Relaxed structures: Fm-3m Mg2Ge(111) on I4/mmm CaO2(001)

3 cells of Mg2Ge(111) on 5 of CaO2(001), with [10-1] along [110]; the film is strained by +3.2% and −0.7% in the plane and −0.4% along its normal. The learned potential PET-MAD placed the film on the substrate, for up to three pairs of terminations. DFT then relaxed up to 6 Å on each side of the interface, with the rest of the substrate held and the rest of the film rigid, and the same atoms of each slab alone.

The interface (30 Ca, 21 Ge, 42 Mg and 60 O atoms), relaxed in r2SCAN+rVV10:
153
Lattice="3.2731 3.2731 0 -9.8194 6.5462 0 0 0 57.6" pbc="T T F"
O -3.276 3.264 7.094
O -0.002 3.264 7.094
O -6.549 6.537 7.094
O -3.276 6.537 7.094
O -6.549 9.81 7.094
Ca -1.639 1.629 7.917
Ca -4.912 4.902 7.917
Ca -1.639 4.902 7.917
Ca -8.185 8.175 7.917
Ca -4.912 8.175 7.917
O -3.273 3.267 8.603
O 0 3.267 8.603
O -6.546 6.54 8.603
O -3.273 6.54 8.603
O -6.546 9.813 8.603
O -1.651 1.641 10.456
O 1.622 1.641 10.456
O -4.924 4.914 10.456
O -1.651 4.914 10.456
O -4.924 8.188 10.456
Ca -3.283 3.274 11.218
Ca -0.01 3.274 11.218
Ca 3.264 3.274 11.218
Ca -6.556 6.547 11.218
Ca -3.283 6.547 11.218
O -1.637 1.637 11.954
O 1.637 1.637 11.954
O -4.91 4.91 11.954
O -1.637 4.91 11.954
O -4.91 8.183 11.954
O 0 0 13.767
O -3.273 3.273 13.767
O 0 3.273 13.767
O -6.546 6.546 13.767
O -3.273 6.546 13.767
Ca -1.637 1.637 14.519
Ca 1.637 1.637 14.519
Ca -4.91 4.91 14.519
Ca -1.637 4.91 14.519
Ca -4.91 8.183 14.519
O 0 0 15.271
O -3.273 3.273 15.271
O 0 3.273 15.271
O -6.546 6.546 15.271
O -3.273 6.546 15.271
O -1.637 1.637 17.084
O 1.637 1.637 17.084
O -4.91 4.91 17.084
O -1.637 4.91 17.084
O -4.91 8.183 17.084
Ca 0 0 17.836
Ca -3.273 3.273 17.836
Ca 0 3.273 17.836
Ca -6.546 6.546 17.836
Ca -3.273 6.546 17.836
O -1.637 1.637 18.587
O 1.637 1.637 18.587
O -4.91 4.91 18.587
O -1.637 4.91 18.587
O -4.91 8.183 18.587
O 0 0 20.401
O -3.273 3.273 20.401
O 0 3.273 20.401
O -6.546 6.546 20.401
O -3.273 6.546 20.401
Ca -4.88 4.907 20.877
Ca -1.638 1.635 20.963
Ca -8.152 8.155 21.058
Ca -1.608 4.906 21.489
Ca -4.869 8.197 21.509
O -0.045 0.03 21.891
O -3.211 3.247 21.886
O 0.071 3.181 21.886
O -6.411 6.483 21.882
O -3.191 6.587 21.888
O 1.534 1.548 23.77
O -1.626 4.925 23.776
O -4.871 8.206 23.87
Ca -3.247 3.259 24.239
Ca -6.422 6.508 24.206
Ca -0.147 3.232 24.265
Ca -3.104 6.651 24.27
Ca -6.625 9.725 24.308
O -1.725 1.531 24.511
O -4.699 5.02 24.597
O -7.939 7.915 25.235
Mg -2.065 1.423 26.476
O -0.41 3.576 26.476
Mg -4.159 5.102 26.501
O -2.832 6.541 26.683
O -3.197 3.34 26.85
Mg -8.3 6.801 26.919
O -0.432 0.378 26.985
Ge -6.549 4.968 27.62
Ge -1.585 3.644 27.877
Mg -1.463 6.183 28.146
Ge -7.488 8.838 28.302
Mg -0.196 1.56 28.838
Mg -5.43 7.295 28.843
Mg -1.76 3.658 30.631
Mg -6.148 4.685 30.554
Mg -7.211 9.104 30.869
Ge -4.291 2.917 31.407
Ge 0.043 1.826 31.602
Ge -5.407 7.21 31.568
Mg 0.783 4.348 32.472
Mg -3.581 5.439 32.472
Mg -7.945 6.53 32.472
Mg 0.047 1.811 34.302
Mg -4.317 2.902 34.302
Mg -5.408 7.266 34.302
Ge 0.78 4.352 35.211
Ge -3.585 5.443 35.211
Ge -7.949 6.534 35.211
Mg -1.762 3.62 36.119
Mg -6.127 4.712 36.119
Mg -7.218 9.076 36.119
Mg 0.775 4.357 37.949
Mg -3.59 5.448 37.949
Mg -7.954 6.539 37.949
Ge -1.766 3.624 38.858
Ge -6.13 4.715 38.858
Ge -7.221 9.08 38.858
Mg 0.056 1.802 39.766
Mg -4.308 2.893 39.766
Mg -5.399 7.257 39.766
Mg -1.771 3.629 41.596
Mg -6.135 4.72 41.596
Mg -7.226 9.085 41.596
Ge 0.052 1.806 42.505
Ge -4.312 2.897 42.505
Ge -5.403 7.261 42.505
Mg 0.783 4.348 43.413
Mg -3.581 5.439 43.413
Mg -7.945 6.53 43.413
Mg 0.047 1.811 45.243
Mg -4.317 2.902 45.243
Mg -5.408 7.266 45.243
Ge 0.779 4.351 46.133
Ge -3.585 5.442 46.133
Ge -7.949 6.533 46.133
Mg -1.763 3.621 47.068
Mg -6.127 4.712 47.068
Mg -7.218 9.076 47.068
Mg 0.767 4.365 48.86
Mg -3.597 5.456 48.86
Mg -7.961 6.547 48.86
Ge -1.786 3.64 49.856
Ge -6.15 4.731 49.856
Ge -7.241 9.095 49.856
Mg 0.037 1.821 50.524
Mg -4.327 2.912 50.524
Mg -5.418 7.276 50.524

The strained slab of Fm-3m Mg2Ge(111) alone (21 Ge and 42 Mg atoms), relaxed in r2SCAN+rVV10:
63
Lattice="3.2731 3.2731 0 -9.8194 6.5462 0 0 0 38.4" pbc="T T F"
Mg 0.809 4.301 7.532
Mg -3.555 5.392 7.532
Mg -7.919 6.484 7.532
Ge -1.732 3.571 8.206
Ge -6.097 4.661 8.206
Ge -7.188 9.026 8.206
Mg 0.084 1.759 9.2
Mg -1.007 6.123 9.201
Mg -5.371 7.213 9.2
Mg -1.748 3.594 10.991
Mg -6.112 4.685 10.992
Mg -7.203 9.05 10.992
Ge 0.072 1.774 11.926
Ge -4.292 2.864 11.927
Ge -5.383 7.229 11.926
Mg 0.804 4.315 12.816
Mg -3.56 5.406 12.816
Mg -7.924 6.497 12.816
Mg 0.068 1.778 14.646
Mg -4.296 2.869 14.646
Mg -5.387 7.233 14.646
Ge 0.801 4.319 15.555
Ge -3.564 5.41 15.555
Ge -7.928 6.501 15.555
Mg -1.741 3.587 16.463
Mg -6.106 4.678 16.463
Mg -7.197 9.043 16.463
Mg 0.796 4.324 18.293
Mg -3.568 5.415 18.293
Mg -7.933 6.506 18.293
Ge -1.745 3.591 19.202
Ge -6.109 4.682 19.202
Ge -7.2 9.046 19.202
Mg 0.077 1.769 20.11
Mg -4.287 2.86 20.11
Mg -5.378 7.224 20.11
Mg -1.75 3.596 21.94
Mg -6.114 4.687 21.94
Mg -7.205 9.051 21.94
Ge 0.073 1.773 22.849
Ge -4.291 2.864 22.849
Ge -5.382 7.228 22.849
Mg 0.804 4.315 23.757
Mg -3.56 5.406 23.757
Mg -7.924 6.497 23.757
Mg 0.068 1.778 25.587
Mg -4.296 2.869 25.587
Mg -5.387 7.233 25.587
Ge 0.8 4.318 26.477
Ge -3.564 5.409 26.477
Ge -7.928 6.5 26.477
Mg -1.742 3.588 27.412
Mg -6.106 4.679 27.412
Mg -7.197 9.043 27.412
Mg 0.788 4.332 29.204
Mg -3.576 5.423 29.204
Mg -7.94 6.514 29.204
Ge -1.765 3.606 30.2
Ge -6.129 4.697 30.2
Ge -7.22 9.062 30.2
Mg 0.058 1.787 30.868
Mg -4.306 2.878 30.868
Mg -5.397 7.243 30.868
